Relaxed structures: Pnma MoO3(100) on P-3m1 CaMg2As2(0001)

6 cells of MoO3(100) on 5 of CaMg2As2(0001), with [001] along [1-100]; the film is strained by −2.0% and −3.8% in the plane and +3.6% along its normal. The learned potential PET-MAD placed the film on the substrate, for up to three pairs of terminations. DFT then relaxed up to 6 Å on each side of the interface, with the rest of the substrate held and the rest of the film rigid, and the same atoms of each slab alone.

The interface (30 As, 15 Ca, 30 Mg, 36 Mo and 108 O atoms), relaxed in r2SCAN+rVV10:
219
Lattice="0 7.5092 0 -10.8386 -3.7546 0 0 0 56" pbc="T T F"
Mg -8.674 -2.499 7.169
Mg -6.506 1.256 7.169
Mg -2.171 1.256 7.169
Mg -4.338 5.011 7.169
Mg -0.003 5.011 7.169
As -6.505 -1.248 7.788
As -8.673 2.506 7.788
As -4.337 2.506 7.788
As -0.002 2.506 7.788
As -2.17 6.261 7.788
Ca -10.835 -3.75 9.622
Ca -8.667 0.004 9.622
Ca -4.332 0.004 9.622
Ca -6.5 3.759 9.622
Ca -2.164 3.759 9.622
As -8.671 -2.504 11.369
As -6.503 1.251 11.369
As -2.167 1.251 11.369
As -4.335 5.006 11.369
As 0 5.006 11.369
Mg -6.503 -1.252 12.188
Mg -8.671 2.503 12.188
Mg -4.335 2.503 12.188
Mg 0 2.503 12.188
Mg -2.168 6.258 12.188
Mg -8.671 -2.503 14.09
Mg -6.503 1.251 14.09
Mg -2.168 1.252 14.09
Mg -4.335 5.006 14.09
Mg 0 5.006 14.09
As -6.503 -1.252 14.909
As -8.671 2.503 14.909
As -4.335 2.503 14.909
As 0 2.503 14.909
As -2.168 6.258 14.909
Ca -8.671 0 16.689
Ca -4.335 0 16.689
Ca 0 0 16.689
Ca -6.503 3.755 16.689
Ca -2.168 3.755 16.689
As -8.671 -2.503 18.469
As -6.503 1.251 18.469
As -2.168 1.252 18.469
As -4.335 5.006 18.469
As 0 5.006 18.469
Mg -6.503 -1.252 19.287
Mg -8.671 2.503 19.287
Mg -4.335 2.503 19.287
Mg 0 2.503 19.287
Mg -2.168 6.258 19.287
Mg -8.671 -2.503 21.189
Mg -6.503 1.251 21.189
Mg -2.168 1.252 21.189
Mg -4.335 5.006 21.189
Mg 0 5.006 21.189
As -6.508 -1.247 21.98
As -8.673 2.503 21.969
As -4.337 2.505 21.974
As 0.001 2.508 21.979
As -2.169 6.259 21.976
Ca -8.673 0.044 23.844
Ca -4.34 0.003 23.789
Ca -10.82 3.73 23.803
Ca -6.527 3.728 23.802
Ca -2.169 3.756 23.789
As -2.146 1.246 25.436
As -4.367 5 25.434
As -8.676 -2.519 25.458
As -6.489 1.285 25.538
As -0.022 5.04 25.539
Mg -10.833 -1.223 26.409
Mg -6.528 -1.224 26.407
Mg -4.257 2.554 26.49
Mg -2.266 6.31 26.489
Mg -8.679 2.72 26.876
O -10.517 -1.15 28.344
O -6.835 -1.148 28.343
O -3.044 -0.993 28.323
O -3.471 2.767 28.32
O -10.143 2.82 28.378
O -7.212 2.82 28.378
Mo -3.227 -0.882 30.042
Mo -3.288 2.873 30.04
Mo -10.482 -1.142 30.071
Mo -6.872 -1.141 30.069
Mo -10.446 2.637 30.075
Mo -6.907 2.638 30.075
O -10.668 0.846 30.154
O -6.683 0.847 30.155
O -3.445 0.897 30.222
O -3.07 4.651 30.228
O -10.27 -2.904 30.344
O -7.078 4.605 30.336
O -5.042 -1.175 30.523
O -1.472 2.577 30.521
O -8.675 -0.802 30.568
O -5.106 2.946 30.554
O -1.407 6.702 30.554
O -8.676 2.531 30.718
O -10.491 -0.982 32.408
O -6.862 -0.985 32.409
O -3.252 -0.987 32.388
O -10.492 2.738 32.436
O -6.861 2.742 32.436
O -3.261 2.766 32.389
O -8.681 -2.839 32.777
O -8.669 0.911 32.848
O -5.054 0.912 32.771
O -1.446 0.918 32.812
O -5.053 4.672 32.812
O -1.472 4.667 32.77
Mo -8.677 -0.885 33.071
Mo -5.058 -0.892 33.069
Mo -8.677 2.868 33.072
Mo -5.06 2.865 33.071
Mo -1.457 2.863 33.069
Mo -1.454 6.62 33.071
O -8.676 -0.941 34.736
O -5.064 -0.941 34.736
O -8.676 2.814 34.736
O -5.064 2.814 34.736
O -1.451 2.814 34.736
O -1.451 6.569 34.736
O -10.478 -2.783 35.392
O -10.478 0.972 35.392
O -6.865 0.972 35.392
O -3.252 0.972 35.392
O -6.865 4.726 35.392
O -3.252 4.726 35.392
Mo -10.482 -2.702 37.06
Mo -10.482 1.052 37.06
Mo -6.869 1.052 37.06
Mo -3.257 1.053 37.06
Mo -6.869 4.807 37.06
Mo -3.257 4.807 37.06
O -10.48 -0.958 37.348
O -6.867 -0.958 37.348
O -3.254 -0.958 37.348
O -10.48 2.797 37.348
O -6.867 2.797 37.348
O -3.254 2.797 37.348
O -8.676 -2.94 37.638
O -8.676 0.815 37.638
O -5.063 0.815 37.638
O -1.45 0.815 37.638
O -5.063 4.569 37.638
O -1.45 4.569 37.638
O -10.489 -2.915 39.531
O -10.489 0.84 39.531
O -6.876 0.84 39.531
O -3.264 0.84 39.531
O -6.876 4.594 39.531
O -3.264 4.594 39.531
O -8.687 -1.14 39.817
O -5.074 -1.14 39.817
O -8.687 2.614 39.817
O -5.074 2.614 39.817
O -1.461 2.614 39.817
O -1.461 6.369 39.817
Mo -8.682 0.603 40.108
Mo -5.07 0.603 40.108
Mo -1.457 0.603 40.108
Mo -8.682 4.358 40.108
Mo -5.07 4.358 40.108
Mo -1.457 4.358 40.108
O -8.681 0.693 41.783
O -5.068 0.693 41.783
O -1.456 0.693 41.783
O -8.681 4.447 41.783
O -5.068 4.447 41.783
O -1.456 4.447 41.783
O -10.478 -1.192 42.448
O -6.865 -1.192 42.448
O -10.478 2.563 42.448
O -6.865 2.563 42.448
O -3.253 2.563 42.448
O -3.253 6.317 42.448
Mo -10.483 -1.274 44.116
Mo -6.87 -1.274 44.116
Mo -10.483 2.481 44.116
Mo -6.87 2.48 44.116
Mo -3.257 2.481 44.116
Mo -3.257 6.235 44.116
O -10.494 -3.014 44.419
O -10.494 0.741 44.419
O -6.881 0.741 44.419
O -3.269 0.741 44.419
O -6.881 4.496 44.419
O -3.269 4.496 44.419
O -8.683 -1.048 44.689
O -5.07 -1.048 44.689
O -8.683 2.707 44.689
O -5.07 2.707 44.689
O -1.457 2.707 44.689
O -1.457 6.461 44.689
O -10.489 -1.109 46.605
O -6.876 -1.109 46.605
O -3.263 -1.11 46.605
O -10.489 2.645 46.605
O -6.876 2.645 46.605
O -3.263 2.645 46.605
O -8.684 -2.893 46.892
O -8.684 0.861 46.892
O -5.071 0.861 46.892
O -1.458 0.862 46.892
O -5.071 4.616 46.892
O -1.458 4.616 46.892
Mo -8.681 -0.881 47.191
Mo -5.068 -0.881 47.191
Mo -8.681 2.874 47.191
Mo -5.068 2.874 47.191
Mo -1.456 2.874 47.191
Mo -1.456 6.629 47.191
O -8.68 -0.967 48.854
O -5.067 -0.967 48.854
O -8.68 2.788 48.854
O -5.067 2.788 48.854
O -1.454 2.788 48.854
O -1.454 6.542 48.854

The strained slab of Pnma MoO3(100) alone (36 Mo and 108 O atoms), relaxed in r2SCAN+rVV10:
144
Lattice="0 7.5092 0 -10.8386 -3.7546 0 0 0 34.56" pbc="T T F"
O -10.475 -1.175 7.061
O -6.87 -1.133 7.059
O -3.256 -0.924 7.053
O -10.479 2.623 7.065
O -6.868 2.58 7.066
O -3.252 2.88 7.051
Mo -10.466 -1.248 8.724
Mo -6.885 -1.242 8.72
Mo -3.272 -0.805 8.713
Mo -10.499 2.512 8.725
Mo -6.851 2.506 8.729
Mo -3.239 2.957 8.714
O -10.312 -2.979 9.043
O -10.65 0.771 9.002
O -6.699 0.771 9.04
O -3.424 0.94 8.985
O -7.037 4.53 9.004
O -3.086 4.694 9.03
O -5.057 -1.165 9.291
O -8.674 -0.852 9.288
O -8.675 2.589 9.3
O -1.454 2.588 9.29
O -5.066 2.909 9.292
O -1.444 6.664 9.293
O -6.861 -1.094 11.223
O -10.47 -1.022 11.219
O -3.246 -0.99 11.218
O -10.473 2.662 11.226
O -6.858 2.733 11.223
O -3.246 2.693 11.222
O -8.695 -2.838 11.488
O -8.634 0.921 11.53
O -5.083 0.919 11.49
O -1.406 0.924 11.531
O -5.022 4.679 11.531
O -1.47 4.674 11.49
Mo -8.661 -0.818 11.806
Mo -5.057 -0.822 11.806
Mo -8.668 2.934 11.805
Mo -5.049 2.936 11.806
Mo -1.441 2.933 11.806
Mo -1.436 6.691 11.806
O -8.667 -0.918 13.471
O -5.054 -0.918 13.471
O -8.667 2.837 13.471
O -5.054 2.837 13.471
O -1.441 2.837 13.471
O -1.441 6.591 13.471
O -10.468 -2.76 14.127
O -10.468 0.995 14.127
O -6.855 0.995 14.127
O -3.243 0.995 14.127
O -6.855 4.749 14.127
O -3.243 4.749 14.127
Mo -10.473 -2.679 15.794
Mo -10.473 1.075 15.794
Mo -6.86 1.075 15.794
Mo -3.247 1.075 15.794
Mo -6.86 4.83 15.794
Mo -3.247 4.83 15.794
O -10.47 -0.935 16.082
O -6.858 -0.935 16.082
O -3.245 -0.935 16.082
O -10.47 2.82 16.082
O -6.858 2.82 16.082
O -3.245 2.82 16.082
O -8.667 -2.917 16.373
O -8.667 0.838 16.373
O -5.054 0.838 16.373
O -1.441 0.838 16.373
O -5.054 4.592 16.373
O -1.441 4.592 16.373
O -10.48 -2.892 18.265
O -10.48 0.862 18.265
O -6.867 0.862 18.265
O -3.254 0.862 18.265
O -6.867 4.617 18.265
O -3.254 4.617 18.265
O -8.678 -1.118 18.551
O -5.065 -1.117 18.551
O -8.678 2.637 18.551
O -5.065 2.637 18.551
O -1.452 2.637 18.551
O -1.452 6.392 18.551
Mo -8.673 0.626 18.843
Mo -5.06 0.626 18.843
Mo -1.447 0.626 18.843
Mo -8.673 4.381 18.843
Mo -5.06 4.381 18.843
Mo -1.447 4.381 18.843
O -8.672 0.716 20.517
O -5.059 0.716 20.517
O -1.446 0.716 20.517
O -8.672 4.47 20.517
O -5.059 4.47 20.517
O -1.446 4.47 20.517
O -10.469 -1.169 21.183
O -6.856 -1.169 21.183
O -10.469 2.585 21.183
O -6.856 2.585 21.183
O -3.243 2.585 21.183
O -3.243 6.34 21.183
Mo -10.473 -1.251 22.851
Mo -6.86 -1.251 22.851
Mo -10.473 2.503 22.851
Mo -6.86 2.503 22.851
Mo -3.247 2.503 22.851
Mo -3.247 6.258 22.851
O -10.485 -2.991 23.154
O -10.485 0.764 23.154
O -6.872 0.764 23.154
O -3.259 0.764 23.154
O -6.872 4.518 23.154
O -3.259 4.518 23.154
O -8.673 -1.025 23.424
O -5.061 -1.025 23.424
O -8.673 2.729 23.424
O -5.061 2.729 23.424
O -1.448 2.729 23.424
O -1.448 6.484 23.424
O -10.48 -1.087 25.339
O -6.867 -1.087 25.339
O -3.254 -1.087 25.339
O -10.48 2.668 25.339
O -6.867 2.668 25.339
O -3.254 2.668 25.339
O -8.674 -2.87 25.626
O -8.674 0.884 25.626
O -5.061 0.884 25.626
O -1.449 0.884 25.626
O -5.061 4.639 25.626
O -1.449 4.639 25.626
Mo -8.672 -0.858 25.926
Mo -5.059 -0.858 25.926
Mo -8.672 2.897 25.926
Mo -5.059 2.897 25.926
Mo -1.446 2.897 25.926
Mo -1.446 6.651 25.926
O -8.671 -0.944 27.588
O -5.058 -0.944 27.588
O -8.671 2.81 27.588
O -5.058 2.81 27.588
O -1.445 2.81 27.588
O -1.445 6.565 27.588
